Relaxed point defects in CaMgSe2 (R-3m)

Each is one defect in a periodic cell, named by the atoms that it adds and removes. Nearby atoms may have rearranged, and its site needn't be the most stable one. Unless it was free, the lattice is the bulk crystal's, which may come from another functional.

Mg in place of one Se atom (Ca12Mg13Se23, charge -2), loosely relaxed in r2SCAN+rVV10:
48
Lattice="-8.0369 2.3201 -6.5632 -2.0092 -8.1202 -6.5632 -10.0462 1.16 6.5632" pbc="T T T"
Mg -10.026 -3.138 -9.591
Mg -10.056 -5.8 -8.993
Se -5.785 -5.743 -8.331
Se -12.18 -2.188 -8.326
Se -7.865 -2.134 -8.333
Ca -11.989 -4.688 -6.844
Ca -8.087 -4.666 -6.836
Ca -10.033 -1.192 -6.552
Ca -16.135 -4.602 -6.496
Ca -3.958 -4.634 -6.5
Ca -14.095 -1.175 -6.501
Ca -8.065 2.305 -6.46
Se -8.082 -6.939 -4.852
Se -10.052 -3.528 -4.853
Se -6.072 -3.504 -4.858
Se -14.017 -3.519 -4.827
Se -12.08 -0.013 -4.776
Se -4.047 -6.958 -4.736
Se -18.096 -3.488 -4.701
Se -8.048 -0.028 -4.739
Mg -13.957 -5.808 -3.276
Mg -10.024 -5.784 -3.305
Mg -6.077 -5.787 -3.329
Mg -12.067 -2.416 -3.294
Mg -8.051 -2.366 -3.33
Mg -16.025 -2.291 -3.287
Mg -4.051 -2.335 -3.278
Mg -14.156 1.199 -3.294
Mg -10.353 0.986 -3.037
Mg -5.726 1.011 -3.03
Se -8.05 -4.643 -1.774
Se -10.128 -1.406 -1.764
Se -5.975 -1.329 -1.76
Se -2.006 -1.155 -1.754
Se -14.035 -1.14 -1.763
Se -12.314 2.374 -1.764
Se -12.024 -4.7 -1.744
Se -16.114 2.384 -1.746
Ca -8.046 0.089 -0.282
Ca -11.989 0.041 -0.036
Ca -4.041 0.031 0.013
Ca -10.047 -3.547 0.071
Ca -16.039 0.052 0.062
Se -8.05 -2.257 1.737
Se -10.003 1.187 1.73
Se -12.035 -2.259 1.805
Se -14.003 1.15 1.803
Mg -10.001 -1.058 3.287

Mg in place of one Se atom (Ca12Mg13Se23, charge -4), loosely relaxed in r2SCAN+rVV10:
48
Lattice="-8.0369 2.3201 -6.5632 -2.0092 -8.1202 -6.5632 -10.0462 1.16 6.5632" pbc="T T T"
Ca -10.065 -5.808 -12.922
Mg -10.009 -3.31 -9.662
Mg -10.065 -5.808 -8.659
Se -5.822 -5.738 -8.371
Se -7.884 -2.168 -8.367
Se -12.173 -2.217 -8.34
Ca -11.982 -4.698 -6.756
Ca -8.115 -4.684 -6.767
Ca -10.044 -1.231 -6.593
Ca -16.083 -4.593 -6.545
Ca -14.098 -1.176 -6.515
Se -6.044 -3.488 -4.858
Se -8.059 -6.965 -4.784
Se -4.146 -6.916 -4.846
Se -13.977 -3.509 -4.812
Se -10.065 -3.494 -4.786
Se -17.955 -3.405 -4.833
Se -8.058 -0.125 -4.844
Se -12.058 0.001 -4.787
Mg -13.985 -5.813 -3.252
Mg -10.036 -5.792 -3.326
Mg -6.057 -5.795 -3.336
Mg -12.041 -2.395 -3.286
Mg -16.029 -2.293 -3.325
Mg -8.049 -2.346 -3.335
Mg -4.066 -2.347 -3.272
Mg -14.125 1.213 -3.286
Mg -10.234 1.06 -3.112
Mg -5.863 1.11 -3.103
Se -8.037 -4.635 -1.817
Se -10.127 -1.349 -1.759
Se -5.998 -1.311 -1.779
Se -14.034 -1.14 -1.781
Se -12.264 2.347 -1.757
Se -12.02 -4.709 -1.726
Se -2.008 -1.156 -1.724
Se -16.12 2.391 -1.726
Ca -8.05 0.093 -0.194
Ca -14.027 -3.472 0.021
Ca -10.015 -3.505 0.023
Ca -16.047 0.03 0.022
Ca -12.002 0.031 -0.016
Ca -4.085 0.041 -0.035
Se -12.046 -2.302 1.808
Se -8.021 -2.229 1.756
Se -14.044 1.165 1.807
Se -10.06 1.152 1.798
Mg -10.02 -1.081 3.315

Mg in place of one Se atom (Ca12Mg13Se23, charge +3, atomic moments summing to 0.3 μB), loosely relaxed in r2SCAN+rVV10:
48
Lattice="-8.0369 2.3201 -6.5632 -2.0092 -8.1202 -6.5632 -10.0462 1.16 6.5632" pbc="T T T"
Mg -10.056 -5.806 -9.871
Mg -10.016 -2.893 -9.82
Se -6.01 -5.799 -8.254
Se -12.048 -2.309 -8.297
Se -8.03 -2.301 -8.254
Ca -16.103 -4.649 -6.545
Ca -12.106 -4.583 -6.492
Ca -7.984 -4.608 -6.468
Ca -10.058 -1.137 -6.512
Se -8.03 -6.963 -4.791
Se -14.131 -3.504 -4.762
Se -10.046 -3.47 -4.791
Se -12.205 -0.085 -4.85
Se -6.005 -3.466 -4.738
Se -3.929 -7.006 -4.634
Se -18.173 -3.528 -4.595
Se -8.029 0.101 -4.637
Mg -13.99 -5.803 -3.277
Mg -10.038 -5.794 -3.291
Mg -12.115 -2.379 -3.276
Mg -4.007 -2.311 -3.257
Mg -10.55 0.874 -3.302
Mg -5.506 0.895 -3.255
Mg -14.149 1.141 -3.275
Mg -6.061 -5.775 -3.234
Mg -8.034 -2.356 -3.235
Mg -16.036 -2.296 -3.195
Se -8.079 -4.66 -1.755
Se -12.054 -4.627 -1.763
Se -10.012 -1.169 -1.771
Se -2.015 -1.16 -1.772
Se -14.05 -1.149 -1.755
Se -16.065 2.319 -1.763
Se -12.053 2.36 -1.772
Se -6.017 -1.156 -1.734
Ca -11.994 0.038 -0.069
Ca -10.07 -3.495 0.015
Ca -6.109 -3.525 -0.017
Ca -14.035 -3.448 0.023
Ca -16.033 0.014 0.023
Ca -8.014 -0.071 0.072
Ca -4.007 -0.019 0.05
Se -12.039 -2.179 1.709
Se -13.936 1.107 1.711
Se -9.994 1.191 1.744
Se -8.092 -2.364 1.801
Mg -10.013 -1.091 3.286
Ca -10.049 1.161 6.455

Mg in place of one Se atom (Ca12Mg13Se23, charge +1, atomic moments summing to 0.3 μB), loosely relaxed in r2SCAN+rVV10:
48
Lattice="-8.0369 2.3201 -6.5632 -2.0092 -8.1202 -6.5632 -10.0462 1.16 6.5632" pbc="T T T"
Ca -10.048 -5.8 -13.113
Mg -10.073 -3.009 -9.76
Mg -9.958 -5.746 -9.254
Se -5.94 -5.803 -8.295
Se -12.112 -2.232 -8.309
Se -7.997 -2.238 -8.296
Ca -8.064 -4.652 -6.624
Ca -12.016 -4.609 -6.634
Ca -14.146 -1.205 -6.555
Ca -16.107 -4.636 -6.523
Ca -4 -4.645 -6.526
Ca -10.047 -1.138 -6.535
Ca -6.025 -1.138 -6.527
Se -8.038 -6.958 -4.81
Se -14.074 -3.517 -4.792
Se -10.047 -3.48 -4.809
Se -6.053 -3.494 -4.799
Se -12.176 -0.069 -4.829
Se -3.975 -7.022 -4.669
Se -8.069 0.066 -4.674
Se -18.164 -3.523 -4.61
Mg -13.982 -5.801 -3.276
Mg -10.04 -5.794 -3.302
Mg -6.051 -5.785 -3.281
Mg -12.09 -2.382 -3.273
Mg -8.037 -2.343 -3.282
Mg -4.028 -2.323 -3.261
Mg -10.421 0.946 -3.346
Mg -14.138 1.164 -3.274
Mg -16.053 -2.305 -3.246
Mg -5.638 0.905 -3.197
Se -8.077 -4.66 -1.763
Se -12.036 -4.642 -1.751
Se -14.06 -1.155 -1.76
Se -10.04 -1.184 -1.776
Se -1.988 -1.145 -1.771
Se -16.068 2.343 -1.752
Se -12.079 2.342 -1.778
Se -5.982 -1.248 -1.745
Ca -12.01 0.029 -0.05
Ca -7.992 0.022 -0.069
Ca -10.061 -3.507 0.038
Ca -4.001 -0.009 0.03
Se -12.053 -2.222 1.74
Se -13.981 1.116 1.741
Se -10.002 1.187 1.725
Se -8.075 -2.307 1.77
Mg -10.007 -1.084 3.286

Mg in place of one Se atom (Ca12Mg13Se23, charge -1, atomic moments summing to 0.3 μB), loosely relaxed in r2SCAN+rVV10:
48
Lattice="-8.0369 2.3201 -6.5632 -2.0092 -8.1202 -6.5632 -10.0462 1.16 6.5632" pbc="T T T"
Mg -10.059 -3.108 -9.616
Mg -10.005 -5.768 -9.016
Se -5.83 -5.769 -8.324
Se -12.176 -2.181 -8.324
Se -7.907 -2.156 -8.327
Ca -8.099 -4.67 -6.781
Ca -11.987 -4.617 -6.762
Ca -10.043 -1.179 -6.56
Ca -16.123 -4.622 -6.507
Ca -3.981 -4.647 -6.509
Ca -14.12 -1.188 -6.513
Ca -6.014 -1.121 -6.511
Ca -8.056 2.309 -6.487
Se -8.06 -6.946 -4.828
Se -14.035 -3.517 -4.814
Se -10.048 -3.504 -4.826
Se -6.074 -3.506 -4.847
Se -12.116 -0.035 -4.8
Se -4.037 -6.988 -4.729
Se -18.12 -3.502 -4.67
Se -8.07 -0.01 -4.736
Mg -13.966 -5.802 -3.279
Mg -10.029 -5.787 -3.308
Mg -6.063 -5.785 -3.315
Mg -12.067 -2.394 -3.278
Mg -8.043 -2.356 -3.316
Mg -16.044 -2.302 -3.271
Mg -4.045 -2.331 -3.282
Mg -14.136 1.189 -3.278
Mg -10.348 0.985 -3.221
Mg -5.722 0.968 -3.061
Se -12.022 -4.674 -1.75
Se -8.063 -4.652 -1.767
Se -10.093 -1.286 -1.761
Se -5.971 -1.324 -1.76
Se -14.046 -1.148 -1.762
Se -1.991 -1.147 -1.769
Se -12.19 2.345 -1.763
Se -16.089 2.373 -1.752
Ca -7.987 0.053 -0.197
Ca -12.027 0.019 -0.016
Ca -4.032 0.014 0.006
Ca -10.057 -3.53 0.057
Se -8.056 -2.272 1.748
Se -10 1.19 1.705
Se -12.048 -2.268 1.793
Se -14.017 1.144 1.792
Mg -10 -1.068 3.283

Mg in place of one Se atom (Ca12Mg13Se23, charge -3, atomic moments summing to 0.3 μB), loosely relaxed in r2SCAN+rVV10:
48
Lattice="-8.0369 2.3201 -6.5632 -2.0092 -8.1202 -6.5632 -10.0462 1.16 6.5632" pbc="T T T"
Ca -10.066 -5.809 -12.991
Mg -10.012 -3.226 -9.619
Mg -10.065 -5.806 -8.806
Se -5.806 -5.738 -8.35
Se -12.179 -2.206 -8.332
Se -7.874 -2.154 -8.349
Ca -11.945 -4.713 -6.791
Ca -8.144 -4.7 -6.801
Ca -10.039 -1.224 -6.575
Ca -16.105 -4.598 -6.528
Ca -14.088 -1.17 -6.514
Se -6.064 -3.498 -4.86
Se -8.057 -6.957 -4.8
Se -4.097 -6.939 -4.815
Se -13.998 -3.513 -4.823
Se -10.055 -3.497 -4.8
Se -18.021 -3.443 -4.794
Se -8.055 -0.079 -4.815
Se -12.069 -0.007 -4.784
Mg -13.976 -5.81 -3.26
Mg -10.026 -5.786 -3.32
Mg -6.058 -5.794 -3.337
Mg -12.054 -2.403 -3.288
Mg -16.036 -2.297 -3.313
Mg -8.048 -2.347 -3.335
Mg -4.062 -2.343 -3.273
Mg -14.139 1.205 -3.287
Mg -10.297 1.02 -3.07
Mg -5.796 1.068 -3.06
Se -8.035 -4.635 -1.793
Se -10.128 -1.367 -1.754
Se -5.99 -1.317 -1.769
Se -14.035 -1.14 -1.771
Se -12.28 2.353 -1.754
Se -12.022 -4.701 -1.739
Se -2.013 -1.16 -1.735
Se -16.115 2.386 -1.74
Ca -8.046 0.137 -0.23
Ca -14.02 -3.473 0.041
Ca -10.029 -3.523 0.039
Ca -16.045 0.038 0.039
Ca -11.996 0.036 -0.016
Ca -4.071 0.041 -0.013
Se -8.035 -2.244 1.741
Se -12.04 -2.284 1.805
Se -14.028 1.158 1.804
Se -10.042 1.163 1.788
Mg -10.012 -1.074 3.304

Se in place of one Ca atom (Ca23Mg24Se49, charge +2), relaxed in r2SCAN+rVV10:
96
Lattice="4.0185 -11.6003 -6.5632 8.0369 -9.2803 6.5632 -10.0462 -10.4403 0" pbc="T T T"
Se -4.182 -20.969 -4.922
Se 4.026 -13.765 -4.889
Se 2.174 -10.526 -4.921
Se -2.015 -17.41 -4.778
Se 2.023 -17.38 -4.781
Se 0.008 -13.916 -4.796
Mg -4.017 -23.201 -3.284
Mg -0.004 -23.178 -3.3
Mg -6.027 -19.708 -3.282
Mg 2.027 -19.715 -3.284
Mg -4.019 -16.239 -3.293
Mg 0.009 -16.216 -3.289
Mg -1.993 -12.758 -3.298
Mg 2.014 -12.764 -3.28
Mg -1.87 -19.633 -3.196
Mg 4.017 -16.333 -3.228
Mg -0.132 -9.192 -3.206
Se 0.006 -25.52 -1.789
Se -2.027 -22.012 -1.821
Se 2.004 -22.032 -1.786
Se 6.043 -22.042 -1.791
Se -4.008 -18.573 -1.817
Se 4.016 -18.571 -1.756
Se 8.035 -18.55 -1.778
Se -6.031 -15.065 -1.781
Se -2.014 -15.079 -1.79
Se 2.038 -15.075 -1.805
Se 6.009 -15.065 -1.811
Se -4.028 -11.594 -1.793
Se 0.02 -11.562 -1.829
Se 4.021 -11.59 -1.786
Se -2.044 -8.071 -1.762
Se 2 -8.133 -1.817
Se 0.005 -4.629 -1.781
Se 0.048 -18.522 -1.748
Ca -0.01 -13.919 -0.054
Ca 4.02 -27.819 0.006
Ca 2.003 -24.354 -0.007
Ca 6.045 -24.368 -0.018
Ca -2.016 -24.339 -0.008
Ca -4.019 -20.871 -0.007
Ca -0.006 -20.87 -0.006
Ca 4.02 -20.879 -0.003
Ca 8.024 -20.87 -0.004
Ca -6.021 -17.399 -0.004
Ca -2.011 -17.396 -0.002
Ca 2.02 -17.379 0.037
Ca 6.026 -17.385 -0.007
Ca 10.031 -17.379 0
Ca -4.024 -13.911 -0.01
Ca 4.019 -13.907 -0.011
Ca -6.014 -10.435 -0.003
Ca -2.009 -10.399 -0.028
Ca 2.01 -10.433 -0.011
Ca -4.032 -6.931 0.007
Ca 0.006 -6.94 -0.002
Ca -2.001 -3.481 0.002
Ca 2.012 -3.48 0.005
Se 4.055 -23.218 1.743
Se 1.958 -12.782 1.738
Se -2.009 -12.694 1.719
Se 2.001 -26.67 1.77
Se 0.007 -23.168 1.807
Se -2.012 -19.711 1.777
Se 1.994 -19.737 1.806
Se 6.037 -19.7 1.778
Se -3.987 -16.236 1.816
Se -0.04 -16.228 1.809
Se 4.021 -16.22 1.781
Se 8.036 -16.231 1.773
Se -6.023 -12.755 1.771
Se 6.017 -12.727 1.805
Se -4.034 -9.254 1.776
Se 0.005 -9.262 1.768
Se 4.03 -9.291 1.803
Se 2.012 -5.789 1.778
Mg 2.143 -22.106 3.192
Mg -2.007 -14.885 3.164
Mg 3.875 -11.67 3.182
Mg -0.001 -25.511 3.279
Mg -2.009 -22.038 3.271
Mg 0.012 -18.554 3.263
Mg 4.002 -18.541 3.283
Mg -6.029 -15.072 3.278
Mg 2.002 -15.087 3.282
Mg 6.027 -15.056 3.282
Mg -0.014 -11.572 3.269
Mg 2.005 -8.111 3.287
Mg 6.01 -8.117 3.266
Se 2 -17.388 4.79
Se -0.021 -13.926 4.768
Se 4.027 -13.888 4.769
Se -0.159 -20.783 4.906
Se -2.017 -17.609 4.935
Se 6.188 -10.34 4.909
Se -2.01 -19.698 6.541
